Relaxed structures from a DFT study of CoSi2 (Fm-3m); fluorite-type structure, in tension along [110]

They can include metastable forms, forms that only their symmetry keeps from distorting, and reference structures, such as a clean host or a free molecule. Many lattices were held, and may come from another functional.

The crystal (CoSi2), relaxed in r2SCAN with its tensile strain held at 1% and its other strains free:
{"group": "Immm", "cell": {"a": 3.755, "b": 3.794, "c": 5.283}, "sites": [["Co", "2a", 0, 0, 0], ["Si", "4j", 0, 0.5, 0.2485]]}

The crystal (CoSi2), relaxed in r2SCAN with its tensile strain held at 2.5% and its other strains free:
{"group": "Immm", "cell": {"a": 3.753, "b": 3.851, "c": 5.245}, "sites": [["Co", "2a", 0, 0, 0], ["Si", "4j", 0, 0.5, 0.2466]]}

The crystal (CoSi2), relaxed in r2SCAN with its tensile strain held at 5% and its other strains free:
{"group": "Immm", "cell": {"a": 3.752, "b": 3.945, "c": 5.188}, "sites": [["Co", "2a", 0, 0, 0], ["Si", "4j", 0, 0.5, 0.2443]]}

The crystal (CoSi2), relaxed in r2SCAN with its tensile strain held at 7.5% and its other strains free:
{"group": "Immm", "cell": {"a": 3.751, "b": 4.038, "c": 5.141}, "sites": [["Co", "2a", 0, 0, 0], ["Si", "4j", 0, 0.5, 0.2427]]}

The crystal (CoSi2), relaxed in r2SCAN with its tensile strain held at 10% and its other strains free:
{"group": "Immm", "cell": {"a": 3.75, "b": 4.132, "c": 5.106}, "sites": [["Co", "2a", 0, 0, 0], ["Si", "4j", 0, 0.5, 0.2417]]}

The crystal (CoSi2), relaxed in r2SCAN with its tensile strain held at 12.5% and its other strains free:
{"group": "Immm", "cell": {"a": 3.745, "b": 4.226, "c": 5.075}, "sites": [["Co", "2a", 0, 0, 0], ["Si", "4j", 0, 0.5, 0.2405]]}

The crystal (CoSi2), relaxed in r2SCAN with its tensile strain held at 15% and its other strains free:
{"group": "Immm", "cell": {"a": 3.735, "b": 4.32, "c": 5.058}, "sites": [["Co", "2a", 0, 0, 0], ["Si", "4j", 0, 0.5, 0.2395]]}

The crystal (CoSi2), relaxed in r2SCAN with its tensile strain held at 17.5% and its other strains free:
{"group": "Immm", "cell": {"a": 3.335, "b": 4.414, "c": 5.506}, "sites": [["Co", "2a", 0, 0, 0], ["Si", "4j", 0, 0.5, 0.2175]]}

The crystal (CoSi2), relaxed in r2SCAN with its tensile strain held at 16.88% and its other strains free:
{"group": "Immm", "cell": {"a": 3.717, "b": 4.391, "c": 5.062}, "sites": [["Co", "2a", 0, 0, 0], ["Si", "4j", 0, 0.5, 0.2382]]}

The crystal (CoSi2), relaxed in r2SCAN with its tensile strain held at 17.19% and its other strains free:
{"group": "Immm", "cell": {"a": 3.706, "b": 4.402, "c": 5.073}, "sites": [["Co", "2a", 0, 0, 0], ["Si", "4j", 0, 0.5, 0.2374]]}

The crystal (CoSi2), relaxed in r2SCAN with its tensile strain held at 17.19% and its other strains free:
{"group": "Immm", "cell": {"a": 3.636, "b": 4.402, "c": 5.163}, "sites": [["Co", "2a", 0, 0, 0], ["Si", "4j", 0, 0.5, 0.2332]]}

The crystal (CoSi2), relaxed in r2SCAN with its tensile strain held at 16.88% and its other strains free:
{"group": "Immm", "cell": {"a": 3.66, "b": 4.391, "c": 5.136}, "sites": [["Co", "2a", 0, 0, 0], ["Si", "4j", 0, 0.5, 0.2346]]}

The crystal (CoSi2), relaxed in r2SCAN with its tensile strain held at 16.25% and its other strains free:
{"group": "Immm", "cell": {"a": 3.72, "b": 4.367, "c": 5.064}, "sites": [["Co", "2a", 0, 0, 0], ["Si", "4j", 0, 0.5, 0.2384]]}

The crystal (CoSi2), relaxed in PBEsol with its tensile strain held at 1% and its other strains free:
{"group": "Immm", "cell": {"a": 3.756, "b": 3.796, "c": 5.285}, "sites": [["Co", "2a", 0, 0, 0], ["Si", "4j", 0, 0.5, 0.2486]]}

The crystal (CoSi2), relaxed in PBEsol with its tensile strain held at 2.5% and its other strains free:
{"group": "Immm", "cell": {"a": 3.752, "b": 3.852, "c": 5.247}, "sites": [["Co", "2a", 0, 0, 0], ["Si", "4j", 0, 0.5, 0.2467]]}

The crystal (CoSi2), relaxed in PBEsol with its tensile strain held at 5% and its other strains free:
{"group": "Immm", "cell": {"a": 3.747, "b": 3.946, "c": 5.195}, "sites": [["Co", "2a", 0, 0, 0], ["Si", "4j", 0, 0.5, 0.2442]]}

The crystal (CoSi2), relaxed in PBEsol with its tensile strain held at 7.5% and its other strains free:
{"group": "Immm", "cell": {"a": 3.745, "b": 4.04, "c": 5.147}, "sites": [["Co", "2a", 0, 0, 0], ["Si", "4j", 0, 0.5, 0.2425]]}

The crystal (CoSi2), relaxed in PBEsol with its tensile strain held at 10% and its other strains free:
{"group": "Immm", "cell": {"a": 3.743, "b": 4.134, "c": 5.112}, "sites": [["Co", "2a", 0, 0, 0], ["Si", "4j", 0, 0.5, 0.2417]]}

The crystal (CoSi2), relaxed in PBEsol with its tensile strain held at 12.5% and its other strains free:
{"group": "Immm", "cell": {"a": 3.737, "b": 4.228, "c": 5.08}, "sites": [["Co", "2a", 0, 0, 0], ["Si", "4j", 0, 0.5, 0.2405]]}

The crystal (CoSi2), relaxed in PBEsol with its tensile strain held at 15% and its other strains free:
{"group": "Immm", "cell": {"a": 3.659, "b": 4.322, "c": 5.153}, "sites": [["Co", "2a", 0, 0, 0], ["Si", "4j", 0, 0.5, 0.2355]]}

The crystal (CoSi2), relaxed in PBEsol with its tensile strain held at 17.5% and its other strains free:
{"group": "Immm", "cell": {"a": 3.29, "b": 4.416, "c": 5.54}, "sites": [["Co", "2a", 0, 0, 0], ["Si", "4j", 0, 0.5, 0.2163]]}

The crystal (CoSi2), relaxed in PBEsol with its tensile strain held at 16.25% and its other strains free:
{"group": "Immm", "cell": {"a": 3.376, "b": 4.369, "c": 5.476}, "sites": [["Co", "2a", 0, 0, 0], ["Si", "4j", 0, 0.5, 0.2206]]}

The crystal (CoSi2), relaxed in PBEsol with its tensile strain held at 15.62% and its other strains free:
{"group": "Immm", "cell": {"a": 3.441, "b": 4.345, "c": 5.411}, "sites": [["Co", "2a", 0, 0, 0], ["Si", "4j", 0, 0.5, 0.2239]]}

The crystal (CoSi2), relaxed in PBEsol with its tensile strain held at 15.31% and its other strains free:
{"group": "Immm", "cell": {"a": 3.49, "b": 4.334, "c": 5.359}, "sites": [["Co", "2a", 0, 0, 0], ["Si", "4j", 0, 0.5, 0.2264]]}

The crystal (CoSi2), relaxed in PBEsol with its tensile strain held at 13.75% and its other strains free:
{"group": "Immm", "cell": {"a": 3.715, "b": 4.275, "c": 5.094}, "sites": [["Co", "2a", 0, 0, 0], ["Si", "4j", 0, 0.5, 0.2389]]}

The crystal (CoSi2), relaxed in PBEsol with its tensile strain held at 14.37% and its other strains free:
{"group": "Immm", "cell": {"a": 3.675, "b": 4.298, "c": 5.138}, "sites": [["Co", "2a", 0, 0, 0], ["Si", "4j", 0, 0.5, 0.2365]]}

The crystal (CoSi2), relaxed in RPBE with its tensile strain held at 1% and its other strains free:
{"group": "Immm", "cell": {"a": 3.807, "b": 3.847, "c": 5.354}, "sites": [["Co", "2a", 0, 0, 0], ["Si", "4j", 0, 0.5, 0.2485]]}

The crystal (CoSi2), relaxed in RPBE with its tensile strain held at 2.5% and its other strains free:
{"group": "Immm", "cell": {"a": 3.805, "b": 3.904, "c": 5.313}, "sites": [["Co", "2a", 0, 0, 0], ["Si", "4j", 0, 0.5, 0.2466]]}

The crystal (CoSi2), relaxed in RPBE with its tensile strain held at 5% and its other strains free:
{"group": "Immm", "cell": {"a": 3.805, "b": 3.999, "c": 5.255}, "sites": [["Co", "2a", 0, 0, 0], ["Si", "4j", 0, 0.5, 0.2444]]}

The crystal (CoSi2), relaxed in RPBE with its tensile strain held at 7.5% and its other strains free:
{"group": "Immm", "cell": {"a": 3.807, "b": 4.094, "c": 5.202}, "sites": [["Co", "2a", 0, 0, 0], ["Si", "4j", 0, 0.5, 0.2426]]}

The crystal (CoSi2), relaxed in RPBE with its tensile strain held at 10% and its other strains free:
{"group": "Immm", "cell": {"a": 3.804, "b": 4.189, "c": 5.166}, "sites": [["Co", "2a", 0, 0, 0], ["Si", "4j", 0, 0.5, 0.2413]]}

The crystal (CoSi2), relaxed in RPBE with its tensile strain held at 12.5% and its other strains free:
{"group": "Immm", "cell": {"a": 3.789, "b": 4.284, "c": 5.155}, "sites": [["Co", "2a", 0, 0, 0], ["Si", "4j", 0, 0.5, 0.2397]]}

The crystal (CoSi2), relaxed in RPBE with its tensile strain held at 15% and its other strains free:
{"group": "Immm", "cell": {"a": 3.671, "b": 4.38, "c": 5.28}, "sites": [["Co", "2a", 0, 0, 0], ["Si", "4j", 0, 0.5, 0.2324]]}

The crystal (CoSi2), relaxed in RPBE with its tensile strain held at 17.5% and its other strains free:
{"group": "Immm", "cell": {"a": 3.352, "b": 4.475, "c": 5.603}, "sites": [["Co", "2a", 0, 0, 0], ["Si", "4j", 0, 0.5, 0.2159]]}

The crystal (CoSi2), relaxed in RPBE with its tensile strain held at 16.25% and its other strains free:
{"group": "Immm", "cell": {"a": 3.434, "b": 4.427, "c": 5.537}, "sites": [["Co", "2a", 0, 0, 0], ["Si", "4j", 0, 0.5, 0.2201]]}

The crystal (CoSi2), relaxed in RPBE with its tensile strain held at 15.62% and its other strains free:
{"group": "Immm", "cell": {"a": 3.509, "b": 4.403, "c": 5.467}, "sites": [["Co", "2a", 0, 0, 0], ["Si", "4j", 0, 0.5, 0.2237]]}

The crystal (CoSi2), relaxed in RPBE with its tensile strain held at 15.31% and its other strains free:
{"group": "Immm", "cell": {"a": 3.55, "b": 4.392, "c": 5.424}, "sites": [["Co", "2a", 0, 0, 0], ["Si", "4j", 0, 0.5, 0.2258]]}

The crystal (CoSi2), relaxed in RPBE with its tensile strain held at 15% and its other strains free:
{"group": "Immm", "cell": {"a": 3.57, "b": 4.38, "c": 5.403}, "sites": [["Co", "2a", 0, 0, 0], ["Si", "4j", 0, 0.5, 0.2269]]}

The crystal (CoSi2), relaxed in RPBE with its tensile strain held at 13.75% and its other strains free:
{"group": "Immm", "cell": {"a": 3.749, "b": 4.332, "c": 5.194}, "sites": [["Co", "2a", 0, 0, 0], ["Si", "4j", 0, 0.5, 0.2371]]}

The crystal (CoSi2), relaxed in RPBE with its tensile strain held at 14.68% and its other strains free:
{"group": "Immm", "cell": {"a": 3.689, "b": 4.368, "c": 5.26}, "sites": [["Co", "2a", 0, 0, 0], ["Si", "4j", 0, 0.5, 0.2335]]}

The crystal (CoSi2), relaxed in RPBE with its tensile strain held at 14.37% and its other strains free:
{"group": "Immm", "cell": {"a": 3.701, "b": 4.356, "c": 5.249}, "sites": [["Co", "2a", 0, 0, 0], ["Si", "4j", 0, 0.5, 0.2342]]}
